Relaxed structures: Pm-3m PaIr3(100) on Pm-3m VTc(100)

1 cell of PaIr3(100) on 2 of VTc(100), with [001] along [011]; the film is strained by +4.9% and +4.9% in the plane and −4.1% along its normal. The learned potential PET-MAD placed the film on the substrate, for up to three pairs of terminations. DFT then relaxed up to 6 Å on each side of the interface, with the rest of the substrate held and the rest of the film rigid, and the same atoms of each slab alone.

The interface (9 Ir, 3 Pa, 8 Tc and 8 V atoms), relaxed in r2SCAN+rVV10:
28
Lattice="3.0031 3.0031 0 -3.0031 3.0031 0 0 0 35.84" pbc="T T F"
Tc -1.496 1.509 7.096
Tc 1.507 1.509 7.096
V -0.002 0.003 8.386
V -0.002 3.006 8.386
Tc -1.501 1.504 9.985
Tc 1.502 1.504 9.985
V -0.002 3.003 11.432
V 3.001 3.003 11.432
Tc 1.5 1.502 12.992
Tc 1.5 4.505 12.992
V -0.001 3.003 14.444
V 3.002 3.003 14.405
Tc 1.501 1.502 15.978
Tc 1.501 4.505 15.978
V 0 0 17.36
V -0.001 3.003 17.444
Ir -1.502 1.501 18.924
Ir 1.501 1.502 18.924
Pa 0 -0.001 20.966
Ir 0 3.003 20.971
Ir -1.501 1.502 22.899
Ir 1.501 1.501 22.899
Pa 3.002 3.002 24.837
Ir 0.002 3.005 24.858
Ir -1.503 1.504 26.829
Ir -1.492 4.507 26.826
Ir 0.001 2.992 28.663
Pa -3.002 3.002 28.762

The strained slab of Pm-3m PaIr3(100) alone (9 Ir and 3 Pa atoms), relaxed in r2SCAN+rVV10:
12
Lattice="3.0031 3.0031 0 -3.0031 3.0031 0 0 0 23.04" pbc="T T F"
Ir -1.496 1.506 6.733
Ir -1.496 4.508 6.733
Pa 0.004 0.004 8.431
Ir 0.006 3.008 8.511
Ir -1.497 1.507 10.476
Ir 1.505 1.506 10.476
Pa 0.002 0.004 12.377
Ir 0.005 3.011 12.398
Ir -1.5 1.509 14.369
Ir -1.489 4.513 14.365
Ir 0.004 2.997 16.203
Pa 0.005 0.005 16.301

The interface (9 Ir, 3 Pa, 8 Tc and 8 V atoms), relaxed in r2SCAN+rVV10:
28
Lattice="3.0031 3.0031 0 -3.0031 3.0031 0 0 0 35.84" pbc="T T F"
V -2.999 3.005 7.058
V 0.004 3.005 7.058
Tc -1.502 1.503 8.332
Tc 1.501 1.503 8.332
V 0 0.002 9.925
V 0 3.005 9.925
Tc -1.501 1.502 11.364
Tc 1.502 1.502 11.364
V -3.002 3.002 12.902
V 0.001 3.002 12.902
Tc -1.5 1.5 14.329
Tc -1.5 4.503 14.38
V -3.001 3.001 15.888
V 0.002 3.001 15.888
Tc -1.497 1.496 17.232
Tc -1.497 4.5 17.329
Ir -3 3 19.006
Ir 0.004 2.998 19.006
Pa 1.505 4.499 20.948
Ir -1.497 4.498 20.979
Ir -2.998 2.998 22.922
Ir 0.004 2.997 22.922
Pa 1.504 4.499 24.843
Ir -1.496 4.503 24.864
Ir -3.001 3.001 26.835
Ir 0.013 3.002 26.831
Ir -1.497 4.489 28.669
Pa -1.497 1.497 28.767
